Relaxed point defects in LaPdRhP (Cmcm)

Each is one defect in a periodic cell, named by the atoms that it adds and removes. Nearby atoms may have rearranged, and its site needn't be the most stable one. Unless it was free, the lattice is the bulk crystal's, which may come from another functional.

One interstitial He atom (HeLa12P12Pd12Rh12), relaxed in r2SCAN with the lattice free:
49
Lattice="3.9979 0.0134 8.0509 5.9968 -9.4205 12.0608 7.9891 -0.0133 -8.0475" pbc="T T T"
P 9.984 -3.411 -3.026
Pd 5.993 -0.959 -3.015
Pd 9.85 -0.975 -2.975
La 7.98 -2.03 -1.004
Rh 7.994 -4.702 0.999
Rh 11.983 -4.687 0.992
P 5.998 -3.419 1.004
P 9.986 -3.405 0.99
Pd 2.003 -0.951 1.009
Pd 5.992 -0.964 1.023
Pd 9.991 -0.941 0.986
P 11.985 -6.024 3.007
Rh 9.99 -4.741 3.011
La 3.997 -2.137 2.988
La 8.009 -2.033 3.006
La 11.976 -2.034 2.998
He 3.998 0.002 4.024
La 10.004 -7.413 5.015
La 13.977 -7.403 5.008
Rh 3.997 -4.687 5.027
Rh 8 -4.696 5.027
Rh 11.985 -4.691 5.027
P 6.002 -3.404 5.023
P 9.991 -3.401 5.025
Pd 6.135 -0.963 5.069
Pd 11.991 -8.484 7.026
P 8 -6.032 7.036
P 11.991 -6.029 7.036
Rh 5.998 -4.743 7.031
Rh 9.997 -4.739 7.034
Rh 13.982 -4.734 7.035
La 4.001 -2.027 7.038
La 8.005 -2.027 7.054
Rh 7.999 -4.697 9.047
P 5.998 -3.398 9.037
La 10.006 -7.396 9.063
La 13.973 -7.397 9.055
La 5.998 -7.293 9.07
Pd 7.992 -8.479 11.049
Pd 15.99 -8.466 11.039
Pd 11.991 -8.488 11.076
P 7.994 -6.019 11.072
P 11.996 -6.024 11.071
Rh 5.993 -4.719 11.062
Rh 9.999 -4.743 11.069
La 9.991 -7.39 13.071
Pd 7.858 -8.453 15.04
Pd 12.132 -8.455 15.036
P 7.991 -6.012 15.086
